Relaxed structures from a DFT study of Zn on Si's site in Si2N2O (Cmc21)

They can include metastable forms and reference structures, such as a clean host or a free molecule. Learned potentials proposed many of the starting structures, and made any amorphous part.

A periodic cell (N64O32Si63Zn, charge -1, net moment 1 μB), relaxed in HSE06:
160
Lattice="4.4423 8.2515 -9.7118 -4.4423 -8.2515 -9.7118 -13.327 -2.7505 0" pbc="T T T"
N -1.949 -0.68 -18.674
Si -11.758 -3.57 -16.995
Si -10.446 -0.818 -16.998
Si -7.301 -0.834 -16.988
Si -1.583 -0.821 -17
O -13.335 -3.875 -16.761
O -8.875 -1.157 -16.77
N -11.386 -2.049 -16.26
N -6.38 -2.075 -16.238
N -2.493 -2.074 -16.245
N -6.929 0.659 -16.202
N -1.982 0.679 -16.246
Si -10.478 -4.678 -14.567
Si -7.331 -4.668 -14.562
Si -11.776 -1.911 -14.588
Si -6.01 -1.93 -14.561
Si -2.862 -1.922 -14.572
Si -10.45 0.824 -14.558
Si -1.588 0.837 -14.581
Si -7.312 0.814 -14.538
O -8.901 -4.334 -14.35
O -0.021 1.188 -14.364
O -4.437 -1.614 -14.331
O -8.88 1.135 -14.295
N -10.792 -6.234 -13.884
N -11.431 -3.422 -13.871
N -6.397 -3.432 -13.808
N -2.475 -3.423 -13.812
N -10.842 -0.68 -13.816
N -6.925 -0.69 -13.794
N -1.953 -0.671 -13.82
N -6.397 2.074 -13.804
N -2.518 2.07 -13.818
Si -10.444 -6.314 -12.187
Si -11.741 -3.588 -12.171
Si -7.322 -6.322 -12.121
Si -6.01 -3.587 -12.136
Si -2.858 -3.569 -12.141
Si -10.467 -0.844 -12.135
Si -7.309 -0.846 -12.123
Si -1.565 -0.818 -12.147
Si -6.028 1.923 -12.133
Si -2.885 1.92 -12.145
Si -1.571 4.659 -12.149
Si 1.58 4.669 -12.141
O -8.879 -6.706 -11.915
O -13.33 -3.865 -11.917
O -4.429 -3.892 -11.921
O -8.885 -1.153 -11.911
O -4.457 1.617 -11.897
O 0.004 4.351 -11.913
N -10.787 -4.813 -11.599
N -15.275 -7.567 -11.376
N -11.369 -7.585 -11.405
N -6.919 -4.822 -11.369
N -11.398 -2.067 -11.392
N -6.361 -2.073 -11.376
N -2.465 -2.073 -11.38
N -10.822 0.681 -11.387
N -6.938 0.671 -11.381
N -1.988 0.671 -11.384
N -6.406 3.427 -11.376
N -2.495 3.423 -11.385
N 1.948 6.18 -11.387
Si -11.791 -7.48 -9.754
Zn -10.332 -4.528 -9.767
Si -16.184 -10.175 -9.707
Si -14.916 -7.409 -9.707
Si -6 -7.424 -9.716
Si -7.221 -4.616 -9.667
Si -11.818 -1.913 -9.71
Si -5.931 -1.916 -9.712
Si -2.825 -1.887 -9.707
Si -10.455 0.815 -9.711
Si -7.307 0.806 -9.708
Si -1.574 0.859 -9.721
Si -6.021 3.572 -9.708
Si -2.882 3.572 -9.714
Si -1.566 6.305 -9.723
Si 1.579 6.325 -9.715
O -0.044 1.333 -9.564
O -13.333 -7.095 -9.472
O -4.426 -7.116 -9.474
O -4.379 -1.474 -9.504
O -8.878 1.126 -9.465
O -4.45 3.914 -9.485
O 0.001 6.635 -9.475
O -8.625 -4.114 -9.199
N -11.38 -8.957 -8.964
N -15.27 -8.92 -8.956
N -6.888 -6.178 -8.961
N -6.119 -3.454 -8.976
N -10.851 -0.674 -8.955
N -6.917 -0.708 -8.968
N -6.388 2.061 -8.96
N -2.543 2.063 -8.954
N -6.932 4.821 -8.954
N -1.947 4.807 -8.957
N 1.959 4.823 -8.958
N -10.859 -6.289 -8.912
N -11.605 -3.357 -8.901
N -2.501 -3.411 -8.944
N -1.871 -0.665 -8.945
Si -7.311 -6.31 -7.313
Si -5.947 -3.588 -7.281
Si -2.849 -3.565 -7.263
Si -11.806 -3.544 -7.272
Si -7.316 -0.857 -7.304
Si -10.463 -0.843 -7.291
Si -1.561 -0.806 -7.255
Si -6.031 1.919 -7.282
Si -2.892 1.929 -7.277
Si -1.569 4.664 -7.283
Si 1.581 4.666 -7.288
Si -10.473 -6.325 -7.226
O -8.893 -6.637 -7.087
O -8.887 -1.159 -7.056
O 0.005 4.35 -7.051
O -4.46 1.607 -7.026
O -13.355 -3.882 -6.871
O -4.395 -3.918 -6.931
N -6.953 0.659 -6.559
N -15.228 -7.555 -6.53
N -10.88 -4.821 -6.52
N -6.907 -4.822 -6.536
N -11.376 -2.056 -6.486
N -6.375 -2.084 -6.539
N -2.509 -2.048 -6.527
N -10.826 0.677 -6.528
N -1.963 0.702 -6.516
N -6.406 3.43 -6.539
N -2.503 3.436 -6.525
Si -10.476 -4.666 -4.858
Si -7.319 -4.675 -4.875
Si -6.016 -1.939 -4.866
Si -2.874 -1.918 -4.852
Si -10.45 0.826 -4.859
Si -7.308 0.805 -4.886
Si -11.762 -1.912 -4.835
Si -1.582 0.843 -4.844
O -8.895 -4.356 -4.651
O -4.448 -1.616 -4.604
O -8.877 1.133 -4.622
O -0.009 1.154 -4.588
N -11.377 -3.422 -4.083
N -6.397 -3.442 -4.105
N -2.484 -3.425 -4.101
N -10.839 -0.668 -4.082
N -6.95 -0.705 -4.12
N -1.96 -0.671 -4.096
N -2.504 2.083 -4.089
Si -11.758 -3.575 -2.419
Si -10.453 -0.822 -2.419
Si -7.306 -0.837 -2.447
Si -1.577 -0.821 -2.428
O -13.331 -3.894 -2.186
O -8.88 -1.145 -2.182
N -11.368 -2.07 -1.665
N -6.391 -2.085 -1.68
N -1.937 0.683 -1.672

A periodic cell (N64O32Si63Zn, net moment 2 μB), relaxed in HSE06:
160
Lattice="4.4423 8.2515 -9.7118 -4.4423 -8.2515 -9.7118 -13.327 -2.7505 0" pbc="T T T"
N -1.956 -0.686 -18.671
Si -11.75 -3.582 -16.997
Si -10.462 -0.826 -16.996
Si -7.318 -0.826 -16.99
Si -1.57 -0.842 -17.005
O -13.325 -3.901 -16.764
O -8.89 -1.139 -16.751
N -11.379 -2.073 -16.241
N -6.403 -2.073 -16.237
N -2.496 -2.075 -16.24
N -6.931 0.681 -16.235
N -1.949 0.672 -16.247
Si -10.453 -4.683 -14.564
Si -7.308 -4.693 -14.568
Si -11.748 -1.927 -14.569
Si -6.02 -1.926 -14.569
Si -2.884 -1.93 -14.569
Si -10.45 0.829 -14.569
Si -7.308 0.828 -14.567
Si -1.562 0.796 -14.576
O -8.878 -4.372 -14.322
O -4.451 -1.584 -14.338
O -8.876 1.141 -14.333
O 0.001 1.139 -14.332
N -10.844 -6.178 -13.81
N -11.37 -3.43 -13.813
N -6.388 -3.439 -13.821
N -2.544 -3.439 -13.809
N -10.836 -0.678 -13.815
N -6.938 -0.68 -13.815
N -1.945 -0.698 -13.812
N -2.494 2.038 -13.817
N -6.388 2.079 -13.812
Si -7.315 -6.359 -12.164
Si 1.577 4.693 -12.165
Si -10.459 -6.343 -12.143
Si -11.747 -3.586 -12.142
Si -6.028 -3.588 -12.149
Si -2.893 -3.574 -12.133
Si -10.468 -0.821 -12.143
Si -7.321 -0.82 -12.148
Si -1.567 -0.84 -12.138
Si -6.002 1.931 -12.144
Si -2.86 1.909 -12.127
Si -1.587 4.67 -12.071
O -8.884 -6.663 -11.906
O -13.322 -3.908 -11.903
O -4.461 -3.894 -11.876
O -8.892 -1.127 -11.898
O -4.432 1.587 -11.916
O -0.007 4.362 -11.948
N -15.29 -7.552 -11.373
N -10.823 -4.823 -11.384
N -6.954 -4.841 -11.418
N -11.379 -2.073 -11.389
N -6.406 -2.073 -11.401
N -2.508 -2.064 -11.381
N -10.857 0.683 -11.388
N -6.936 0.693 -11.401
N -1.934 0.673 -11.383
N -6.343 3.443 -11.385
N 1.971 6.185 -11.395
N -11.379 -7.558 -11.346
N -2.492 3.407 -11.348
Si -7.321 -4.702 -9.754
Si -16.202 -10.17 -9.707
Si -14.904 -7.415 -9.703
Si -11.762 -7.413 -9.692
Si -6.011 -7.438 -9.723
Si -10.453 -4.674 -9.715
Si -11.749 -1.923 -9.718
Si -6.021 -1.934 -9.737
Si -2.878 -1.919 -9.706
Si -10.469 0.835 -9.722
Si -7.318 0.847 -9.737
Si -1.565 0.823 -9.706
Si -6.005 3.58 -9.704
Si -2.871 3.565 -9.68
Si -1.589 6.337 -9.713
Si 1.567 6.33 -9.731
O -4.447 -7.108 -9.452
O -8.878 -4.36 -9.472
O -4.456 -1.598 -9.466
O 0.007 1.14 -9.471
O -8.891 1.152 -9.487
O -0.009 6.645 -9.504
O -13.335 -7.094 -9.444
O -4.438 3.888 -9.437
N -15.285 -8.924 -8.952
N -6.945 -6.197 -8.972
N -6.357 -3.479 -9.026
N -11.357 -3.421 -8.955
N -10.836 -0.674 -8.961
N -6.952 -0.675 -8.996
N -1.951 -0.68 -8.954
N -6.392 2.069 -8.957
N -6.931 4.823 -8.957
N -1.951 4.824 -8.953
N 1.938 4.825 -8.962
N -11.379 -8.924 -8.943
N -10.836 -6.169 -8.94
N -2.502 -3.422 -8.948
N -2.485 2.059 -8.941
Si -5.999 -3.644 -7.363
Si -7.32 -6.354 -7.308
Si -10.461 -6.324 -7.276
Si -11.739 -3.571 -7.286
Si -2.847 -3.556 -7.268
Si -10.477 -0.821 -7.288
Si -7.363 -0.771 -7.34
Si -1.553 -0.826 -7.285
Si -6.007 1.918 -7.281
Si -2.859 1.906 -7.268
Si -1.582 4.674 -7.281
Si 1.56 4.674 -7.291
O -13.306 -3.894 -7.067
O -8.886 -6.644 -7.033
O -4.438 -3.851 -7.041
O -8.898 -1.147 -7.05
O -4.436 1.587 -7.049
O -0.01 4.364 -7.046
N -6.446 -2.101 -6.687
N -15.283 -7.574 -6.525
N -10.829 -4.816 -6.52
N -6.935 -4.83 -6.544
N -11.354 -2.076 -6.518
N -2.45 -2.067 -6.517
N -10.865 0.672 -6.53
N -6.938 0.675 -6.53
N -1.909 0.681 -6.521
N -6.382 3.428 -6.529
N -2.496 3.424 -6.529
Si -7.356 -4.745 -4.878
Si -1.486 0.839 -4.855
Si -10.461 0.858 -4.862
Si -10.48 -4.661 -4.85
Si -11.712 -1.889 -4.844
Si -2.763 -1.859 -4.822
Zn -5.889 -1.788 -4.845
Si -7.376 0.846 -4.839
O -8.927 1.335 -4.721
O -8.892 -4.344 -4.619
O 0.064 1.279 -4.639
O -4.181 -1.317 -4.43
N -6.416 -3.543 -4.056
N -11.386 -3.413 -4.085
N -2.459 -3.42 -4.108
N -10.751 -0.667 -4.09
N -1.68 -0.699 -4.116
N -2.476 2.046 -4.113
N -7.176 -0.612 -4.047
Si -11.737 -3.569 -2.404
Si -10.449 -0.809 -2.398
Si -7.371 -0.795 -2.408
Si -1.503 -0.836 -2.422
O -13.281 -3.925 -2.071
O -8.915 -1.137 -2.012
N -11.398 -2.05 -1.67
N -6.432 -2.07 -1.67
N -1.929 0.671 -1.682

A periodic cell (N64O32Si63Zn, charge +1, net moment 3 μB), relaxed in HSE06:
160
Lattice="4.4423 8.2515 -9.7118 -4.4423 -8.2515 -9.7118 -13.327 -2.7505 0" pbc="T T T"
N -1.958 -0.677 -18.662
Si -11.773 -3.579 -17.008
Si -10.457 -0.828 -17.011
Si -7.318 -0.849 -16.995
Si -1.578 -0.821 -16.988
O -8.89 -1.156 -16.752
O -13.339 -3.904 -16.743
N -11.39 -2.067 -16.262
N -6.389 -2.084 -16.242
N -2.501 -2.06 -16.228
N -6.939 0.663 -16.239
N -1.94 0.688 -16.233
Si -10.445 -4.693 -14.61
Si -7.311 -4.675 -14.569
Si -11.755 -1.931 -14.596
Si -6.013 -1.932 -14.572
Si -2.874 -1.908 -14.555
Si -10.453 0.85 -14.604
Si -7.312 0.818 -14.567
Si -1.565 0.836 -14.56
O -8.887 -4.352 -14.331
O -4.447 -1.595 -14.32
O -8.883 1.15 -14.329
O 0.012 1.152 -14.31
N -11.408 -3.472 -13.883
N -10.816 -0.672 -13.855
N -10.828 -6.191 -13.83
N -6.386 -3.437 -13.811
N -2.5 -3.414 -13.794
N -6.946 -0.693 -13.815
N -1.946 -0.669 -13.802
N -6.39 2.057 -13.807
N -2.485 2.079 -13.809
Si -10.451 -6.358 -12.167
Si -11.768 -3.648 -12.227
Si -10.391 -0.771 -12.212
Si 1.561 4.682 -12.157
Si -7.308 -6.331 -12.141
Si -6.005 -3.589 -12.142
Si -2.868 -3.572 -12.125
Si -7.281 -0.838 -12.14
Si -1.594 -0.801 -12.124
Si -6.009 1.922 -12.14
Si -2.872 1.934 -12.138
Si -1.575 4.664 -12.136
O -8.884 -6.64 -11.893
O -4.437 -3.903 -11.888
O -13.326 -3.838 -11.891
O -8.866 -1.15 -11.874
O -4.443 1.616 -11.909
O 0.002 4.338 -11.905
N -11.302 -2.103 -11.548
N -15.267 -7.57 -11.385
N -11.378 -7.581 -11.392
N -10.841 -4.834 -11.397
N -6.931 -4.826 -11.381
N -6.385 -2.085 -11.382
N -2.486 -2.066 -11.379
N -10.818 0.687 -11.397
N -6.904 0.662 -11.389
N -1.973 0.692 -11.37
N -6.413 3.419 -11.385
N -2.508 3.437 -11.377
N 1.944 6.177 -11.382
Si -16.214 -10.172 -9.716
Si -11.764 -7.462 -9.72
Si -14.899 -7.424 -9.714
Si -6.021 -7.423 -9.71
Si -10.408 -4.766 -9.737
Si -7.291 -4.675 -9.711
Zn -11.914 -1.866 -9.741
Si -6.007 -1.93 -9.713
Si -2.87 -1.915 -9.711
Si -7.25 0.832 -9.722
Si -10.386 0.931 -9.743
Si -1.669 0.894 -9.676
Si -6.025 3.599 -9.719
Si -2.932 3.594 -9.712
Si -1.581 6.303 -9.71
Si 1.558 6.342 -9.713
O -13.323 -7.106 -9.472
O -4.455 -7.086 -9.474
O -8.88 -4.342 -9.485
O -4.443 -1.608 -9.472
O -8.822 1.202 -9.52
O -4.481 4.03 -9.512
O -0.011 6.633 -9.462
O -0.241 1.444 -9.278
N -11.392 -8.958 -8.958
N -15.275 -8.935 -8.968
N -10.821 -6.227 -8.959
N -6.946 -6.181 -8.952
N -2.489 -3.425 -8.965
N -6.93 -0.681 -8.96
N -1.97 -0.665 -8.963
N -6.332 2.069 -8.965
N -2.735 2.059 -8.964
N -6.985 4.814 -8.969
N -1.953 4.797 -8.956
N -11.328 -3.548 -8.898
N -6.392 -3.429 -8.95
N -10.716 -0.562 -8.882
N 1.967 4.831 -8.945
Si -10.453 -6.353 -7.268
Si -7.307 -6.324 -7.276
Si -6.006 -3.579 -7.28
Si -2.865 -3.568 -7.297
Si -7.289 -0.83 -7.288
Si -1.583 -0.806 -7.304
Si -6.018 1.918 -7.282
Si -2.926 1.922 -7.27
Si -1.572 4.656 -7.288
Si 1.573 4.686 -7.264
Si -11.744 -3.601 -7.204
Si -10.421 -0.8 -7.183
O -13.321 -3.891 -7.096
O -8.866 -1.184 -7.061
O -8.881 -6.65 -7.041
O -4.434 -3.896 -7.046
O 0.006 4.352 -7.05
O -4.476 1.585 -6.921
N -15.265 -7.563 -6.553
N -6.393 3.431 -6.558
N -10.829 -4.848 -6.493
N -6.938 -4.814 -6.526
N -11.355 -2.072 -6.514
N -6.375 -2.068 -6.528
N -2.479 -2.065 -6.535
N -10.833 0.699 -6.483
N -6.973 0.685 -6.54
N -1.964 0.686 -6.534
N -2.5 3.424 -6.527
Si -7.306 -4.669 -4.851
Si -6.006 -1.924 -4.854
Si -2.867 -1.913 -4.868
Si -7.323 0.819 -4.861
Si -1.58 0.831 -4.866
Si -10.445 -4.687 -4.826
Si -11.758 -1.922 -4.832
Si -10.463 0.846 -4.811
O -8.879 -4.353 -4.602
O -4.437 -1.597 -4.617
O -8.887 1.15 -4.588
O -0.003 1.145 -4.632
N -11.382 -3.436 -4.097
N -6.383 -3.429 -4.098
N -2.493 -3.426 -4.113
N -10.834 -0.678 -4.089
N -6.94 -0.685 -4.106
N -1.948 -0.676 -4.103
N -2.495 2.071 -4.098
Si -11.767 -3.583 -2.424
Si -10.456 -0.833 -2.416
Si -7.314 -0.843 -2.434
Si -1.578 -0.826 -2.432
O -13.338 -3.901 -2.188
O -8.884 -1.156 -2.185
N -11.389 -2.074 -1.674
N -6.385 -2.076 -1.674
N -1.959 0.674 -1.668

A periodic cell (N64O32Si63Zn, net moment 2 μB), relaxed in HSE06:
160
Lattice="4.4423 8.2515 -9.7118 -4.4423 -8.2515 -9.7118 -13.327 -2.7505 0" pbc="T T T"
N -1.957 -0.676 -18.663
Si -11.771 -3.577 -17.005
Si -10.456 -0.827 -17.008
Si -7.315 -0.847 -16.998
Si -1.579 -0.821 -16.989
O -13.338 -3.903 -16.748
O -8.889 -1.156 -16.748
N -11.389 -2.065 -16.259
N -6.39 -2.088 -16.243
N -2.497 -2.064 -16.23
N -6.929 0.657 -16.243
N -1.937 0.688 -16.234
Si -10.449 -4.693 -14.601
Si -7.312 -4.676 -14.57
Si -11.753 -1.933 -14.589
Si -6.014 -1.933 -14.575
Si -2.871 -1.912 -14.556
Si -10.451 0.848 -14.601
Si -7.307 0.819 -14.576
Si -1.566 0.835 -14.561
O -8.887 -4.351 -14.337
O -4.445 -1.602 -14.325
O -8.881 1.143 -14.334
O 0.01 1.152 -14.314
N -11.408 -3.47 -13.877
N -10.817 -0.671 -13.851
N -10.827 -6.192 -13.825
N -6.385 -3.437 -13.811
N -2.493 -3.416 -13.795
N -6.941 -0.692 -13.816
N -1.952 -0.668 -13.803
N -6.394 2.059 -13.81
N -2.485 2.078 -13.809
Si -10.447 -6.342 -12.152
Si -11.76 -3.648 -12.21
Si -10.394 -0.775 -12.203
Si 1.567 4.682 -12.158
Si -7.307 -6.331 -12.143
Si -6.002 -3.591 -12.142
Si -2.861 -3.572 -12.125
Si -7.277 -0.837 -12.142
Si -1.589 -0.802 -12.124
Si -6.01 1.926 -12.148
Si -2.869 1.93 -12.137
Si -1.575 4.663 -12.138
O -8.878 -6.653 -11.909
O -4.431 -3.901 -11.893
O -13.328 -3.844 -11.912
O -8.862 -1.144 -11.877
O -4.442 1.623 -11.912
O 0.004 4.342 -11.914
N -11.318 -2.091 -11.55
N -15.263 -7.572 -11.384
N -11.373 -7.582 -11.393
N -10.832 -4.829 -11.397
N -6.92 -4.831 -11.385
N -6.378 -2.084 -11.384
N -2.482 -2.066 -11.376
N -10.805 0.697 -11.402
N -6.896 0.662 -11.39
N -1.977 0.687 -11.367
N -6.416 3.419 -11.384
N -2.504 3.434 -11.377
N 1.943 6.18 -11.383
Si -16.208 -10.171 -9.715
Si -11.738 -7.451 -9.713
Si -14.883 -7.423 -9.713
Si -6.02 -7.42 -9.71
Si -10.468 -4.704 -9.691
Si -7.315 -4.679 -9.717
Zn -11.911 -1.922 -9.722
Si -6.003 -1.935 -9.713
Si -2.856 -1.911 -9.705
Si -7.246 0.833 -9.724
Si -10.382 0.929 -9.743
Si -1.655 0.898 -9.67
Si -6.024 3.599 -9.72
Si -2.929 3.587 -9.712
Si -1.584 6.301 -9.711
Si 1.559 6.342 -9.713
O -13.309 -7.114 -9.473
O -4.45 -7.091 -9.474
O -8.883 -4.37 -9.514
O -4.436 -1.614 -9.471
O -8.815 1.213 -9.529
O -4.479 4.031 -9.518
O -0.011 6.628 -9.465
O -0.239 1.48 -9.298
N -11.397 -8.968 -8.961
N -15.271 -8.934 -8.966
N -10.771 -6.253 -8.969
N -6.395 -3.433 -8.955
N -2.479 -3.426 -8.964
N -6.923 -0.679 -8.962
N -1.952 -0.664 -8.954
N -6.33 2.07 -8.963
N -2.745 2.053 -8.965
N -6.979 4.815 -8.965
N -1.951 4.792 -8.958
N -6.939 -6.181 -8.95
N -11.393 -3.572 -8.91
N -10.725 -0.549 -8.889
N 1.972 4.835 -8.947
Si -10.449 -6.345 -7.282
Si -7.312 -6.325 -7.277
Si -11.753 -3.604 -7.292
Si -6.009 -3.582 -7.287
Si -2.866 -3.566 -7.298
Si -7.294 -0.831 -7.29
Si -1.564 -0.806 -7.288
Si -6.022 1.92 -7.278
Si -2.931 1.921 -7.271
Si -1.571 4.654 -7.29
Si 1.579 4.679 -7.267
Si -10.432 -0.821 -7.197
O -4.436 -3.9 -7.057
O -8.866 -1.178 -7.064
O 0.009 4.356 -7.052
O -8.875 -6.653 -7.015
O -13.334 -3.862 -6.976
O -4.481 1.593 -6.917
N -15.268 -7.563 -6.551
N -6.398 3.432 -6.553
N -10.85 -4.855 -6.505
N -6.934 -4.816 -6.526
N -11.362 -2.077 -6.517
N -6.376 -2.069 -6.531
N -2.495 -2.062 -6.538
N -10.833 0.692 -6.489
N -6.972 0.684 -6.538
N -1.98 0.689 -6.53
N -2.5 3.425 -6.529
Si -10.462 -4.686 -4.854
Si -7.317 -4.672 -4.855
Si -11.763 -1.932 -4.853
Si -6.011 -1.928 -4.856
Si -2.87 -1.914 -4.871
Si -7.32 0.82 -4.857
Si -1.579 0.831 -4.868
Si -10.464 0.835 -4.818
O -8.889 -4.36 -4.611
O -4.442 -1.607 -4.612
O -8.888 1.142 -4.59
O -0.006 1.145 -4.622
N -11.381 -3.436 -4.096
N -6.392 -3.432 -4.1
N -2.49 -3.425 -4.114
N -10.843 -0.682 -4.091
N -6.94 -0.688 -4.107
N -1.956 -0.675 -4.102
N -2.492 2.073 -4.1
Si -11.764 -3.582 -2.43
Si -10.456 -0.835 -2.422
Si -7.312 -0.838 -2.432
Si -1.578 -0.824 -2.434
O -13.337 -3.899 -2.19
O -8.884 -1.158 -2.192
N -11.385 -2.075 -1.672
N -6.386 -2.078 -1.675
N -1.954 0.676 -1.668

A periodic cell (N64O32Si63Zn, charge -1, net moment 1 μB), relaxed in HSE06:
160
Lattice="4.4423 8.2515 -9.7118 -4.4423 -8.2515 -9.7118 -13.327 -2.7505 0" pbc="T T T"
N -1.954 -0.687 -18.67
Si -11.749 -3.577 -16.999
Si -10.466 -0.82 -16.993
Si -7.318 -0.827 -16.998
Si -1.572 -0.838 -17.003
O -13.323 -3.901 -16.772
O -8.893 -1.14 -16.757
N -11.386 -2.067 -16.241
N -6.408 -2.073 -16.236
N -2.493 -2.079 -16.24
N -6.941 0.68 -16.236
N -1.953 0.668 -16.247
Si -10.452 -4.673 -14.565
Si -7.304 -4.69 -14.569
Si -11.765 -1.92 -14.568
Si -6.023 -1.924 -14.571
Si -2.883 -1.934 -14.57
Si -10.467 0.84 -14.56
Si -7.316 0.832 -14.567
Si -1.588 0.8 -14.568
O -8.874 -4.367 -14.325
O -4.453 -1.587 -14.342
O -8.888 1.14 -14.329
O -0.015 1.131 -14.333
N -10.848 -6.163 -13.812
N -11.37 -3.421 -13.813
N -6.388 -3.435 -13.817
N -2.554 -3.447 -13.811
N -10.849 -0.673 -13.813
N -6.941 -0.679 -13.814
N -1.936 -0.715 -13.815
N -2.555 1.994 -13.827
N -6.395 2.076 -13.81
Si -7.312 -6.356 -12.162
Si -1.573 4.662 -12.156
Si -10.462 -6.345 -12.147
Si -11.747 -3.584 -12.143
Si -6.031 -3.584 -12.145
Si -2.894 -3.577 -12.134
Si -10.469 -0.818 -12.144
Si -7.324 -0.82 -12.147
Si -1.568 -0.841 -12.14
Si -6.001 1.928 -12.143
Si -2.869 1.91 -12.139
Si 1.562 4.697 -12.146
O -8.883 -6.656 -11.915
O -13.321 -3.908 -11.9
O -4.463 -3.893 -11.874
O -8.894 -1.14 -11.907
O -4.442 1.58 -11.882
O 0.01 4.393 -11.819
N -15.292 -7.555 -11.374
N -11.373 -7.561 -11.351
N -10.822 -4.822 -11.386
N -6.954 -4.838 -11.413
N -11.38 -2.071 -11.388
N -6.408 -2.07 -11.396
N -2.504 -2.071 -11.381
N -10.837 0.687 -11.391
N -6.947 0.694 -11.399
N -1.944 0.663 -11.384
N -6.346 3.442 -11.386
N -2.475 3.398 -11.362
N 1.991 6.191 -11.389
Si -16.198 -10.17 -9.712
Si -14.902 -7.415 -9.705
Si -11.756 -7.423 -9.701
Si -6.014 -7.437 -9.718
Si -10.455 -4.678 -9.716
Si -7.318 -4.702 -9.745
Si -11.751 -1.925 -9.718
Si -6.023 -1.936 -9.729
Si -2.876 -1.92 -9.708
Si -10.465 0.834 -9.723
Si -7.315 0.846 -9.731
Si -1.571 0.823 -9.714
Si -5.994 3.582 -9.708
Si -2.855 3.566 -9.708
Si -1.584 6.327 -9.739
Si 1.567 6.331 -9.732
O -4.445 -7.112 -9.458
O -8.88 -4.363 -9.475
O -4.454 -1.602 -9.472
O -8.889 1.149 -9.476
O 0.004 1.133 -9.474
O -0.005 6.647 -9.497
O -13.331 -7.102 -9.45
O -4.427 3.886 -9.446
N -15.289 -8.921 -8.95
N -6.945 -6.198 -8.968
N -6.359 -3.478 -9.02
N -11.358 -3.423 -8.956
N -10.838 -0.675 -8.963
N -6.946 -0.672 -8.989
N -1.954 -0.679 -8.952
N -6.389 2.074 -8.959
N -6.922 4.827 -8.958
N -1.951 4.824 -8.956
N 1.943 4.825 -8.962
N -11.372 -8.93 -8.947
N -10.842 -6.171 -8.944
N -2.493 -3.42 -8.947
N -2.481 2.061 -8.943
Si -10.463 -6.328 -7.28
Si -7.323 -6.344 -7.293
Si -11.738 -3.577 -7.285
Si -6.007 -3.645 -7.344
Si -2.851 -3.553 -7.268
Si -10.476 -0.822 -7.29
Si -7.355 -0.771 -7.327
Si -1.557 -0.826 -7.282
Si -6.009 1.924 -7.281
Si -2.858 1.911 -7.274
Si -1.585 4.678 -7.29
Si 1.559 4.674 -7.294
O -8.892 -6.662 -7.051
O -13.308 -3.89 -7.069
O -4.436 -3.856 -7.063
O -8.898 -1.138 -7.054
O -4.435 1.597 -7.051
O -0.012 4.369 -7.048
N -6.435 -2.094 -6.687
N -15.285 -7.57 -6.521
N -10.834 -4.823 -6.523
N -6.94 -4.832 -6.542
N -11.352 -2.079 -6.521
N -2.451 -2.067 -6.513
N -10.872 0.669 -6.531
N -6.947 0.692 -6.536
N -1.911 0.685 -6.522
N -6.377 3.438 -6.532
N -2.492 3.427 -6.529
Si -10.448 -4.668 -4.854
Si -1.486 0.837 -4.855
Si -10.46 0.859 -4.866
Si -7.286 -4.699 -4.832
Si -11.703 -1.896 -4.846
Zn -5.923 -1.852 -4.814
Si -2.791 -1.851 -4.817
Si -7.378 0.854 -4.839
O -8.933 1.357 -4.734
O -8.878 -4.374 -4.643
O 0.069 1.267 -4.64
O -4.202 -1.284 -4.456
N -6.331 -3.593 -4.069
N -11.37 -3.418 -4.091
N -2.482 -3.415 -4.097
N -10.747 -0.667 -4.093
N -1.688 -0.698 -4.115
N -7.184 -0.59 -4.057
N -2.468 2.051 -4.112
Si -11.725 -3.568 -2.413
Si -10.438 -0.81 -2.401
Si -7.358 -0.808 -2.426
Si -1.498 -0.832 -2.423
O -13.273 -3.912 -2.083
O -8.909 -1.129 -2.01
N -6.425 -2.075 -1.682
N -11.39 -2.05 -1.673
N -1.927 0.675 -1.681
